Relaxed structures from a DFT study of Cl substituting for Ru at the coincidence interface of RuAl(110) with Ta-terminated WC-type TaN(0001)

They can include metastable forms and reference structures, such as a clean host or a free molecule. Learned potentials proposed many of the starting structures, and made any amorphous part.

A periodic cell (Al72ClN60Ru71Ta80), relaxed in r2SCAN with the first 64 atoms held:
284
Lattice="5.9655 8.4365 0 -11.931 8.4365 0 0.6049 -0.4314 24.0188" pbc="T T T"
Ru -0.198 3.877 0.05
Ru 2.674 3.873 0.046
Ru -9.371 7.977 0.029
Ru 2.785 8.096 0.05
Ru 5.657 8.091 0.046
Ru -6.388 12.195 0.029
Ru -3.021 3.96 0.136
Ru -6.536 7.944 0.085
Ru -0.039 8.178 0.136
Ru -3.553 12.163 0.085
Al -7.869 5.762 0.229
Al -4.887 9.981 0.229
Al 1.196 1.733 0.281
Al -4.742 5.963 0.293
Al 4.179 5.951 0.281
Al -1.648 6.105 0.28
Al -1.759 10.181 0.293
Al 1.334 10.323 0.28
Al -1.744 1.773 0.514
Al 1.239 5.992 0.514
Al -7.832 10.123 0.498
Al -4.849 14.341 0.498
N -7.121 5.087 20.329
N -4.138 9.305 20.329
N 0.288 2.91 20.411
N 2.993 4.179 20.408
N -2.124 4.574 20.388
N 0.577 5.854 20.417
N -4.454 6.329 20.361
N -9.497 6.762 20.38
N 3.271 7.128 20.411
N -1.829 7.568 20.38
N -6.803 8.029 20.374
N 5.976 8.397 20.408
N 0.858 8.792 20.388
N -9.223 9.69 20.395
N 3.56 10.072 20.417
N -1.472 10.547 20.361
N -6.514 10.981 20.38
N 1.154 11.786 20.38
N -3.82 12.247 20.374
N -6.24 13.908 20.395
Ta -5.48 4.962 21.841
Ta -7.744 6.663 21.811
Ta -5.074 7.925 21.828
Ta -2.498 9.18 21.841
Ta -4.761 10.881 21.811
Ta -2.091 12.143 21.828
Ta -0.699 1.495 21.908
Ta 2.005 2.802 21.868
Ta -3.192 3.158 21.86
Ta -0.463 4.375 21.855
Ta 2.284 5.713 21.908
Ta -2.798 6.119 21.855
Ta 4.987 7.02 21.868
Ta -0.21 7.376 21.86
Ta -10.173 8.265 21.854
Ta 2.52 8.593 21.855
Ta -7.499 9.578 21.879
Ta 0.185 10.337 21.855
Ta -7.19 12.484 21.854
Ta -4.517 13.796 21.879
Ru -2.602 7.623 24.012
Ru 0.381 11.841 24.012
Al -4.728 3.889 2.284
Ru -6.275 5.94 2.276
Ru -3.233 5.981 2.312
Al -10.748 8.026 2.331
Al -4.766 8.03 2.263
Al -1.746 8.107 2.284
Ru -6.257 10.125 2.331
Ru -3.292 10.159 2.279
Ru -0.249 10.2 2.314
Al -7.763 12.242 2.33
Al -1.786 12.248 2.265
Ru -3.276 14.342 2.33
Ru -0.237 1.747 2.409
Al -1.708 3.871 2.386
Al 1.22 3.886 2.355
Ru -0.278 5.998 2.382
Ru 2.751 5.966 2.406
Al -7.812 8.038 2.356
Al 1.279 8.088 2.383
Al 4.202 8.106 2.356
Ru -9.301 10.172 2.388
Ru 2.703 10.217 2.384
Al -4.826 12.256 2.359
Ru -6.319 14.39 2.39
Ru -3.249 3.868 4.445
Al -7.747 5.944 4.426
Al -4.746 5.96 4.418
Ru -9.251 8.058 4.432
Ru -6.242 8.05 4.397
Ru -3.255 8.072 4.399
Ru -0.261 8.086 4.439
Al -4.757 10.164 4.44
Al -1.765 10.176 4.423
Ru -6.266 12.278 4.433
Ru -3.258 12.266 4.405
Ru -0.271 12.288 4.401
Al -1.758 1.762 4.514
Al 1.21 1.755 4.533
Ru -0.267 3.875 4.476
Ru 2.712 3.856 4.457
Al -1.763 5.979 4.489
Al 1.238 5.981 4.498
Al 4.189 5.976 4.538
Ru 2.716 8.102 4.482
Ru 5.693 8.076 4.46
Al -7.739 10.163 4.456
Al 1.221 10.198 4.5
Al -4.755 14.379 4.457
Al -4.744 3.859 6.532
Ru -6.263 5.946 6.508
Al -7.73 8.066 6.482
Al -4.762 8.064 6.498
Al -1.737 8.069 6.522
Ru -3.261 10.173 6.533
Al -4.749 12.282 6.486
Al -1.766 12.276 6.515
Ru -0.268 1.768 6.616
Al -1.758 3.878 6.601
Al 1.228 3.869 6.566
Ru -3.248 5.969 6.575
Ru -0.242 5.98 6.594
Ru 2.712 5.991 6.621
Al -10.699 8.089 6.556
Al 1.229 8.101 6.599
Al 4.205 8.098 6.573
Ru -9.195 10.194 6.578
Ru -6.243 10.175 6.554
Ru -0.278 10.186 6.575
Ru 2.723 10.213 6.627
Al -7.716 12.308 6.553
Ru -6.212 14.416 6.58
Ru -3.255 14.391 6.554
Al -4.826 5.972 8.527
Ru -3.243 8.047 8.618
Ru -9.147 8.077 8.63
Ru -6.28 8.059 8.618
Al -1.821 10.171 8.624
Ru -6.171 12.3 8.634
Ru -3.294 12.29 8.614
Al 1.297 1.765 8.661
Ru -0.233 3.881 8.72
Ru 2.727 3.895 8.666
Al -7.733 5.93 8.652
Al -1.709 5.945 8.679
Al 4.28 5.988 8.664
Ru -0.285 8.075 8.73
Ru 2.755 8.105 8.734
Ru 5.713 8.11 8.675
Al 1.209 10.138 8.723
Al -7.698 10.223 8.685
Al -4.758 10.163 8.655
Ru -0.248 12.269 8.674
Al -4.708 14.439 8.687
Al -1.723 1.79 8.758
Ru -3.285 3.848 8.751
Al 1.253 6.009 8.753
Al -10.64 8.1 10.527
Al -4.828 8.123 10.488
Al -1.827 12.248 10.518
Al -7.676 12.345 10.527
Al -1.839 7.864 10.743
Al 1.254 8.099 10.748
Al -4.693 12.289 10.741
Al -4.952 3.504 10.789
Al -1.659 3.827 10.752
Al 1.374 3.993 10.768
Al -7.695 8.09 10.76
Al 4.347 8.228 10.777
Ru 0.001 1.841 10.918
Ru 2.981 6.088 10.92
Ru -0.579 10.039 10.913
Ru -6.316 5.917 10.959
Ru -0.129 5.959 11.031
Ru -3.362 10.058 10.963
Ru -9.114 10.215 11.001
Ru 2.794 10.211 11.037
Ru -6.248 10.259 10.985
Ru -6.109 14.43 10.997
Ru -3.214 14.43 10.982
Cl -3.897 5.699 11.175
Ta -0.792 1.461 13.212
Ta 1.912 2.693 13.216
Ta -0.443 4.413 13.206
Ta -5.391 4.96 13.248
Ta 2.162 5.687 13.199
Ta -2.733 6.174 13.23
Ta -7.795 6.605 13.206
Ta 4.904 6.904 13.21
Ta -0.137 7.461 13.198
Ta -5.21 7.947 13.166
Ta -10.249 8.255 13.157
Ta 2.566 8.621 13.207
Ta -2.417 9.162 13.2
Ta -7.555 9.569 13.196
Ta 0.274 10.411 13.207
Ta -4.82 10.825 13.185
Ta -2.151 12.094 13.153
Ta -7.27 12.479 13.152
Ta -4.551 13.775 13.182
Ta -3.081 3.202 13.251
N 2.954 4.169 14.649
N -4.144 9.296 14.648
N -1.45 10.537 14.644
N -6.559 10.945 14.647
N -3.86 12.228 14.646
N -3.573 15.155 14.648
N 0.252 2.876 14.685
N -4.751 3.363 14.715
N -2.08 4.617 14.702
N -7.122 5.065 14.65
N 0.542 5.862 14.674
N -4.457 6.335 14.671
N 3.238 7.095 14.68
N -1.785 7.571 14.686
N -6.861 8.018 14.664
N 5.943 8.382 14.657
N 0.9 8.827 14.686
N -9.265 9.669 14.659
N 3.534 10.076 14.692
N -6.275 13.885 14.652
Ta -0.713 1.497 16.103
Ta 1.972 2.775 16.091
Ta -3.083 3.206 16.114
Ta -0.409 4.456 16.103
Ta -5.453 4.913 16.095
Ta 2.267 5.716 16.096
Ta -2.778 6.171 16.094
Ta -7.846 6.602 16.075
Ta 4.957 6.99 16.089
Ta -0.102 7.421 16.095
Ta -5.156 7.875 16.065
Ta -10.25 8.263 16.069
Ta 2.573 8.67 16.101
Ta -2.474 9.13 16.077
Ta -7.558 9.548 16.081
Ta 0.208 10.386 16.093
Ta -4.861 10.824 16.068
Ta -2.169 12.089 16.057
Ta -7.267 12.484 16.065
Ta -4.57 13.761 16.074
N 0.288 2.908 17.544
N 2.98 4.185 17.534
N -2.092 4.609 17.542
N -7.148 5.054 17.509
N 0.59 5.864 17.541
N -4.465 6.324 17.519
N 3.271 7.124 17.542
N -1.79 7.571 17.528
N -6.845 8.015 17.513
N 5.963 8.401 17.536
N 0.89 8.822 17.536
N -4.164 9.276 17.504
N -9.244 9.676 17.527
N 3.573 10.079 17.547
N -1.483 10.538 17.512
N -6.558 10.956 17.514
N 1.194 11.788 17.536
N -3.861 12.232 17.508
N -6.259 13.893 17.524
N -3.575 15.172 17.516
Ta -7.835 6.614 18.943
Ta -5.148 7.879 18.945
Ta -4.851 10.833 18.941
Ta -2.165 12.095 18.943
Ta -0.704 1.504 18.998
Ta 1.988 2.781 18.978
Ta -3.092 3.191 18.981
Ta -0.409 4.458 18.984
Ta -5.455 4.915 18.957
Ta 2.278 5.722 18.995
Ta -2.783 6.16 18.968
Ta 4.971 6.998 18.977
Ta -0.11 7.41 18.975
Ta -10.232 8.282 18.967
Ta 2.574 8.675 18.983
Ta -2.472 9.134 18.951
Ta -7.538 9.561 18.972
Ta 0.199 10.376 18.966
Ta -7.249 12.501 18.965
Ta -4.555 13.778 18.97

A periodic cell (Al72ClN60Ru71Ta80), relaxed in r2SCAN with the first 64 atoms held:
284
Lattice="5.9655 8.4365 0 -11.931 8.4365 0 0.6049 -0.4314 24.0188" pbc="T T T"
Ru -0.198 3.877 0.05
Ru 2.674 3.873 0.046
Ru -9.371 7.977 0.029
Ru 2.785 8.096 0.05
Ru 5.657 8.091 0.046
Ru -6.388 12.195 0.029
Ru -3.021 3.96 0.136
Ru -6.536 7.944 0.085
Ru -0.039 8.178 0.136
Ru -3.553 12.163 0.085
Al -7.869 5.762 0.229
Al -4.887 9.981 0.229
Al 1.196 1.733 0.281
Al -4.742 5.963 0.293
Al 4.179 5.951 0.281
Al -1.648 6.105 0.28
Al -1.759 10.181 0.293
Al 1.334 10.323 0.28
Al -1.744 1.773 0.514
Al 1.239 5.992 0.514
Al -7.832 10.123 0.498
Al -4.849 14.341 0.498
N -7.121 5.087 20.329
N -4.138 9.305 20.329
N 0.288 2.91 20.411
N 2.993 4.179 20.408
N -2.124 4.574 20.388
N 0.577 5.854 20.417
N -4.454 6.329 20.361
N -9.497 6.762 20.38
N 3.271 7.128 20.411
N -1.829 7.568 20.38
N -6.803 8.029 20.374
N 5.976 8.397 20.408
N 0.858 8.792 20.388
N -9.223 9.69 20.395
N 3.56 10.072 20.417
N -1.472 10.547 20.361
N -6.514 10.981 20.38
N 1.154 11.786 20.38
N -3.82 12.247 20.374
N -6.24 13.908 20.395
Ta -5.48 4.962 21.841
Ta -7.744 6.663 21.811
Ta -5.074 7.925 21.828
Ta -2.498 9.18 21.841
Ta -4.761 10.881 21.811
Ta -2.091 12.143 21.828
Ta -0.699 1.495 21.908
Ta 2.005 2.802 21.868
Ta -3.192 3.158 21.86
Ta -0.463 4.375 21.855
Ta 2.284 5.713 21.908
Ta -2.798 6.119 21.855
Ta 4.987 7.02 21.868
Ta -0.21 7.376 21.86
Ta -10.173 8.265 21.854
Ta 2.52 8.593 21.855
Ta -7.499 9.578 21.879
Ta 0.185 10.337 21.855
Ta -7.19 12.484 21.854
Ta -4.517 13.796 21.879
Ru -2.602 7.623 24.012
Ru 0.381 11.841 24.012
Al -4.748 3.874 2.286
Ru -6.289 5.924 2.277
Ru -3.249 5.966 2.317
Al -10.766 8.009 2.331
Al -4.783 8.015 2.264
Al -1.763 8.092 2.287
Ru -6.267 10.109 2.332
Ru -3.305 10.142 2.28
Ru -0.269 10.183 2.317
Al -7.779 12.227 2.331
Al -1.802 12.234 2.266
Ru -3.286 14.326 2.332
Ru -0.253 1.729 2.405
Al -1.728 3.854 2.388
Al 1.201 3.87 2.352
Ru 2.73 5.947 2.407
Ru -0.296 5.979 2.382
Al -7.822 8.021 2.354
Al 1.251 8.072 2.388
Al 4.184 8.088 2.352
Ru -9.315 10.153 2.384
Ru 2.686 10.197 2.381
Al -4.841 12.241 2.357
Ru -6.332 14.37 2.385
Ru -3.288 3.835 4.444
Ru 2.678 3.823 4.449
Al -7.761 5.916 4.439
Al -4.781 5.928 4.426
Ru -9.271 8.029 4.423
Ru -6.263 8.022 4.406
Ru -3.285 8.038 4.407
Al -7.757 10.133 4.444
Al -4.78 10.135 4.444
Al -1.796 10.145 4.43
Ru -6.289 12.247 4.431
Ru -3.283 12.24 4.408
Ru -0.305 12.257 4.406
Al -1.793 1.728 4.502
Al 1.172 1.719 4.527
Ru -0.304 3.842 4.476
Al -1.798 5.943 4.499
Al 1.188 5.945 4.509
Al 4.159 5.939 4.527
Ru -0.305 8.046 4.455
Ru 5.657 8.042 4.451
Ru 2.674 8.059 4.472
Al 1.175 10.162 4.49
Al -4.781 14.352 4.453
Al -4.79 3.81 6.542
Ru -6.284 5.91 6.545
Al -10.733 8.04 6.526
Al -7.771 8.021 6.484
Al -4.787 8.022 6.522
Al -1.804 8.02 6.549
Al 4.141 8.045 6.549
Ru -9.224 10.149 6.548
Ru -3.302 10.126 6.547
Al -4.788 12.241 6.494
Al -1.805 12.238 6.523
Al -7.76 12.264 6.544
Ru -3.289 14.346 6.549
Ru -0.331 1.72 6.612
Al -1.819 3.822 6.594
Al 1.184 3.817 6.55
Ru -3.307 5.921 6.58
Ru -0.315 5.926 6.623
Ru 2.665 5.934 6.607
Al 1.17 8.039 6.6
Ru -6.279 10.132 6.555
Ru -0.323 10.134 6.586
Ru 2.657 10.157 6.602
Ru -6.258 14.36 6.563
Al 1.24 1.681 8.56
Al -4.857 5.902 8.642
Al 4.212 5.927 8.641
Ru -9.224 8.021 8.627
Ru -6.341 8.019 8.617
Ru 5.649 8.042 8.627
Al -1.876 10.12 8.646
Ru -6.251 12.237 8.635
Ru -3.358 12.232 8.626
Al -1.831 1.745 8.715
Ru -3.329 3.817 8.729
Ru 2.648 3.813 8.676
Ru -0.284 3.861 8.715
Al -7.785 5.877 8.662
Al -1.838 5.908 8.744
Al 1.201 5.997 8.728
Ru -3.309 7.996 8.67
Ru -0.353 8.037 8.74
Ru 2.691 8.065 8.722
Al -4.809 10.104 8.666
Al 1.16 10.116 8.739
Al -7.758 10.155 8.674
Ru -0.322 12.206 8.662
Al -4.767 14.362 8.662
Al -10.711 7.95 10.507
Al -4.877 8.009 10.509
Al -1.879 12.203 10.509
Al -7.753 12.276 10.549
Al -1.871 3.899 10.738
Al 1.388 4.176 10.736
Al -7.751 8.017 10.73
Al 1.178 8.056 10.741
Al 4.279 8.218 10.724
Al -4.797 12.258 10.735
Al -4.92 3.656 10.784
Al -1.932 7.867 10.791
Ru -3.59 5.852 10.932
Ru 2.946 6.09 10.901
Ru -0.593 10.042 10.937
Ru -6.407 5.846 10.995
Ru -0.282 5.909 11.027
Ru -9.213 10.068 10.964
Ru -3.439 10.073 10.992
Ru -6.317 10.182 10.977
Ru 2.671 10.153 11.021
Ru -6.196 14.386 10.971
Ru -3.29 14.355 10.98
Cl 0.439 2.075 11.275
Ta -2.109 12.115 13.149
Ta -0.771 1.462 13.236
Ta -3.073 3.277 13.201
Ta -0.424 4.519 13.232
Ta -5.347 4.976 13.227
Ta 2.21 5.71 13.218
Ta -2.686 6.245 13.213
Ta -7.774 6.576 13.185
Ta 4.948 6.962 13.201
Ta -0.114 7.503 13.218
Ta -5.104 7.903 13.15
Ta -10.212 8.229 13.191
Ta 2.607 8.667 13.186
Ta -2.366 9.201 13.224
Ta -7.549 9.567 13.178
Ta 0.311 10.454 13.205
Ta -4.808 10.796 13.181
Ta -7.249 12.49 13.172
Ta -4.56 13.775 13.17
Ta 1.982 2.754 13.252
N -6.827 8.019 14.638
N -6.545 10.946 14.643
N -3.845 12.233 14.634
N -6.265 13.895 14.647
N -3.561 15.162 14.644
N 0.281 2.904 14.681
N -4.723 3.395 14.709
N 2.977 4.182 14.664
N -2.064 4.647 14.697
N -7.1 5.083 14.654
N 0.569 5.89 14.69
N -4.41 6.348 14.659
N 3.264 7.113 14.675
N -1.747 7.622 14.713
N 5.96 8.398 14.669
N 0.931 8.859 14.681
N -4.121 9.304 14.652
N -9.245 9.673 14.662
N 3.57 10.098 14.67
N -1.422 10.564 14.657
Ta -0.691 1.513 16.102
Ta 1.989 2.783 16.103
Ta -3.059 3.224 16.099
Ta -0.389 4.472 16.108
Ta -5.436 4.93 16.089
Ta 2.287 5.733 16.104
Ta -2.757 6.192 16.098
Ta -7.829 6.612 16.067
Ta 4.972 7 16.09
Ta -0.079 7.447 16.104
Ta -5.139 7.886 16.057
Ta -10.234 8.272 16.078
Ta 2.596 8.687 16.096
Ta -2.455 9.151 16.089
Ta -7.538 9.552 16.075
Ta 0.232 10.408 16.093
Ta -4.847 10.832 16.066
Ta -2.155 12.103 16.055
Ta -7.25 12.491 16.072
Ta -4.559 13.767 16.07
N 0.3 2.917 17.544
N -4.754 3.364 17.53
N 2.991 4.192 17.538
N -2.079 4.618 17.538
N -7.136 5.064 17.505
N 0.604 5.875 17.545
N -4.453 6.333 17.517
N -9.529 6.74 17.515
N 3.283 7.136 17.54
N -1.774 7.585 17.533
N -6.834 8.021 17.508
N 5.973 8.411 17.537
N 0.907 8.837 17.536
N -4.154 9.284 17.505
N -9.231 9.682 17.528
N 3.588 10.091 17.541
N -1.468 10.552 17.515
N -6.547 10.96 17.514
N -3.851 12.239 17.506
N -6.248 13.9 17.523
Ta -7.829 6.617 18.941
Ta -5.142 7.883 18.944
Ta -4.846 10.836 18.941
Ta -2.159 12.101 18.943
Ta -0.699 1.509 18.999
Ta 1.995 2.785 18.981
Ta -3.085 3.197 18.977
Ta -0.403 4.463 18.985
Ta -5.448 4.921 18.955
Ta 2.284 5.727 18.999
Ta -2.777 6.165 18.968
Ta 4.978 7.003 18.978
Ta -0.103 7.416 18.978
Ta -10.225 8.285 18.969
Ta 2.581 8.681 18.982
Ta -2.466 9.14 18.955
Ta -7.531 9.564 18.971
Ta 0.206 10.383 18.966
Ta -7.243 12.504 18.967
Ta -4.549 13.782 18.969

A periodic cell (Al72ClN60Ru71Ta80), relaxed in r2SCAN with the first 64 atoms held:
284
Lattice="5.9655 8.4365 0 -11.931 8.4365 0 0.6049 -0.4314 24.0188" pbc="T T T"
Ru -0.198 3.877 0.05
Ru 2.674 3.873 0.046
Ru -9.371 7.977 0.029
Ru 2.785 8.096 0.05
Ru 5.657 8.091 0.046
Ru -6.388 12.195 0.029
Ru -3.021 3.96 0.136
Ru -6.536 7.944 0.085
Ru -0.039 8.178 0.136
Ru -3.553 12.163 0.085
Al -7.869 5.762 0.229
Al -4.887 9.981 0.229
Al 1.196 1.733 0.281
Al -4.742 5.963 0.293
Al 4.179 5.951 0.281
Al -1.648 6.105 0.28
Al -1.759 10.181 0.293
Al 1.334 10.323 0.28
Al -1.744 1.773 0.514
Al 1.239 5.992 0.514
Al -7.832 10.123 0.498
Al -4.849 14.341 0.498
N -7.121 5.087 20.329
N -4.138 9.305 20.329
N 0.288 2.91 20.411
N 2.993 4.179 20.408
N -2.124 4.574 20.388
N 0.577 5.854 20.417
N -4.454 6.329 20.361
N -9.497 6.762 20.38
N 3.271 7.128 20.411
N -1.829 7.568 20.38
N -6.803 8.029 20.374
N 5.976 8.397 20.408
N 0.858 8.792 20.388
N -9.223 9.69 20.395
N 3.56 10.072 20.417
N -1.472 10.547 20.361
N -6.514 10.981 20.38
N 1.154 11.786 20.38
N -3.82 12.247 20.374
N -6.24 13.908 20.395
Ta -5.48 4.962 21.841
Ta -7.744 6.663 21.811
Ta -5.074 7.925 21.828
Ta -2.498 9.18 21.841
Ta -4.761 10.881 21.811
Ta -2.091 12.143 21.828
Ta -0.699 1.495 21.908
Ta 2.005 2.802 21.868
Ta -3.192 3.158 21.86
Ta -0.463 4.375 21.855
Ta 2.284 5.713 21.908
Ta -2.798 6.119 21.855
Ta 4.987 7.02 21.868
Ta -0.21 7.376 21.86
Ta -10.173 8.265 21.854
Ta 2.52 8.593 21.855
Ta -7.499 9.578 21.879
Ta 0.185 10.337 21.855
Ta -7.19 12.484 21.854
Ta -4.517 13.796 21.879
Ru -2.602 7.623 24.012
Ru 0.381 11.841 24.012
Al -4.742 3.882 2.286
Ru -6.283 5.932 2.278
Ru -3.245 5.974 2.313
Al -10.755 8.018 2.33
Al -4.777 8.024 2.263
Al -1.757 8.1 2.285
Ru -6.263 10.117 2.332
Ru -3.299 10.152 2.279
Ru -0.259 10.192 2.316
Al -7.77 12.237 2.327
Al -1.791 12.242 2.267
Ru -3.279 14.336 2.333
Ru -0.243 1.74 2.407
Al -1.72 3.864 2.385
Al 1.21 3.88 2.351
Ru -0.288 5.99 2.378
Ru 2.74 5.959 2.402
Al -7.816 8.031 2.358
Al 1.263 8.082 2.386
Al 4.197 8.098 2.353
Ru -9.308 10.164 2.387
Ru 2.694 10.209 2.382
Al -4.831 12.248 2.355
Ru -6.321 14.384 2.383
Ru 2.699 3.845 4.445
Ru -3.274 3.852 4.443
Al -7.751 5.931 4.441
Al -4.776 5.942 4.418
Ru -9.261 8.046 4.43
Ru -6.254 8.038 4.406
Ru -3.276 8.054 4.402
Ru -0.288 8.073 4.444
Al -4.766 10.151 4.442
Al -1.786 10.161 4.428
Ru -6.272 12.263 4.426
Ru -3.268 12.256 4.405
Ru -0.29 12.267 4.412
Al -1.773 1.749 4.507
Al 1.194 1.745 4.534
Ru -0.289 3.861 4.47
Al -1.787 5.964 4.486
Al 1.207 5.967 4.494
Al 4.194 5.961 4.511
Ru 2.701 8.08 4.47
Ru 5.681 8.069 4.458
Al -7.75 10.151 4.455
Al 1.199 10.178 4.5
Al -4.766 14.37 4.454
Al 1.211 3.863 6.543
Ru -6.273 5.925 6.544
Al -7.754 8.048 6.483
Al -4.772 8.041 6.52
Al -1.795 8.04 6.536
Ru -3.285 10.146 6.546
Al -7.724 12.288 6.532
Al -4.764 12.264 6.481
Al -1.789 12.255 6.525
Ru -0.294 1.758 6.616
Al -4.769 3.822 6.551
Al -1.803 3.859 6.588
Ru -3.3 5.939 6.562
Ru -0.292 5.963 6.596
Ru 2.715 5.971 6.569
Al -10.718 8.077 6.552
Al 1.207 8.068 6.586
Al 4.186 8.081 6.565
Ru -9.214 10.181 6.573
Ru -6.255 10.153 6.554
Ru -0.307 10.153 6.583
Ru 2.7 10.178 6.613
Ru -6.228 14.402 6.571
Ru -3.276 14.372 6.557
Ru 2.718 3.888 8.637
Al -4.852 5.923 8.625
Al 1.259 5.99 8.621
Al 4.259 5.973 8.64
Ru -6.32 8.041 8.614
Ru -9.186 8.052 8.632
Al -1.863 10.137 8.643
Ru -6.199 12.275 8.62
Ru -3.338 12.263 8.621
Al 1.271 1.745 8.654
Al -1.774 1.78 8.747
Ru -0.265 3.883 8.694
Al -7.767 5.899 8.668
Al -1.823 5.928 8.683
Ru -3.286 8.003 8.663
Ru -0.314 8.049 8.733
Ru 2.714 8.067 8.738
Ru 5.678 8.107 8.669
Al -4.781 10.121 8.664
Al -7.721 10.193 8.673
Al 1.206 10.16 8.71
Ru -0.302 12.22 8.674
Al -4.748 14.424 8.683
Ru -3.301 3.856 8.754
Al -4.86 8.024 10.507
Al -10.697 8.109 10.53
Al -1.871 12.221 10.513
Al -7.685 12.29 10.523
Al 1.437 3.82 10.655
Al -1.795 3.888 10.728
Al -7.722 8.042 10.739
Al 1.259 8.278 10.692
Al -4.762 12.281 10.738
Al -4.901 3.631 10.789
Al -1.976 7.877 10.767
Al 4.318 8.22 10.767
Ru -0.068 1.915 10.929
Ru -3.625 5.849 10.938
Ru 3 6.038 10.93
Ru -0.586 10.027 10.938
Ru -6.412 5.848 10.998
Ru -9.132 10.144 10.973
Ru -3.409 10.084 10.986
Ru -6.265 10.199 10.976
Ru 2.805 10.2 11.028
Ru -6.162 14.429 10.991
Ru -3.294 14.416 10.981
Cl 0.364 5.932 11.558
Ta -5.122 7.901 13.147
Ta -0.797 1.467 13.223
Ta 1.948 2.692 13.2
Ta -3.093 3.263 13.21
Ta -0.439 4.389 13.25
Ta -5.376 4.958 13.221
Ta -2.725 6.218 13.218
Ta -7.793 6.588 13.187
Ta 4.92 6.921 13.219
Ta -10.244 8.253 13.152
Ta 2.586 8.653 13.197
Ta -2.377 9.179 13.218
Ta -7.539 9.56 13.177
Ta 0.3 10.451 13.21
Ta -4.803 10.804 13.182
Ta -2.131 12.111 13.151
Ta -7.249 12.475 13.154
Ta -4.559 13.782 13.177
Ta 2.24 5.686 13.263
Ta -0.119 7.526 13.266
N -6.835 8.013 14.642
N -4.13 9.298 14.648
N -9.254 9.673 14.646
N -6.547 10.941 14.639
N -3.851 12.232 14.639
N -3.567 15.159 14.642
N 0.257 2.884 14.674
N -4.741 3.386 14.712
N 2.976 4.171 14.663
N -2.076 4.621 14.698
N -7.113 5.079 14.651
N 0.571 5.868 14.703
N -4.421 6.338 14.656
N 3.256 7.099 14.689
N -1.768 7.608 14.712
N 5.95 8.391 14.66
N 0.903 8.842 14.687
N 3.534 10.086 14.683
N -1.439 10.555 14.653
N -6.268 13.889 14.654
Ta -0.707 1.501 16.105
Ta 1.981 2.777 16.089
Ta -3.074 3.212 16.106
Ta -0.401 4.464 16.11
Ta -5.446 4.924 16.088
Ta 2.278 5.72 16.115
Ta -2.763 6.181 16.101
Ta -7.837 6.609 16.067
Ta 4.967 6.994 16.095
Ta -0.093 7.43 16.113
Ta -5.146 7.88 16.056
Ta -10.241 8.268 16.066
Ta 2.581 8.678 16.102
Ta -2.465 9.144 16.088
Ta -7.547 9.547 16.071
Ta 0.217 10.4 16.097
Ta -4.853 10.827 16.065
Ta -2.163 12.098 16.056
Ta -7.255 12.483 16.069
Ta -4.563 13.764 16.072
N 0.294 2.911 17.543
N 2.986 4.185 17.537
N -2.085 4.611 17.541
N -7.142 5.061 17.505
N 0.595 5.866 17.549
N -4.458 6.328 17.516
N -9.535 6.739 17.512
N 3.277 7.13 17.545
N -1.781 7.577 17.534
N -6.839 8.018 17.506
N 5.969 8.405 17.536
N 0.898 8.829 17.54
N -4.159 9.279 17.505
N -9.237 9.679 17.521
N 3.578 10.083 17.543
N -1.476 10.547 17.515
N -6.551 10.956 17.512
N 1.201 11.796 17.532
N -3.855 12.236 17.507
N -6.252 13.895 17.524
Ta -7.831 6.616 18.941
Ta -5.145 7.881 18.943
Ta -4.848 10.834 18.941
Ta -2.162 12.099 18.943
Ta -0.701 1.505 18.998
Ta 1.992 2.781 18.978
Ta -3.089 3.193 18.98
Ta -0.406 4.459 18.987
Ta -5.452 4.919 18.955
Ta 2.282 5.724 19.002
Ta -2.781 6.162 18.969
Ta 4.975 7 18.979
Ta -0.107 7.413 18.982
Ta -10.228 8.284 18.966
Ta 2.577 8.678 18.985
Ta -2.469 9.137 18.955
Ta -7.534 9.562 18.969
Ta 0.202 10.38 18.968
Ta -7.245 12.501 18.966
Ta -4.551 13.78 18.969
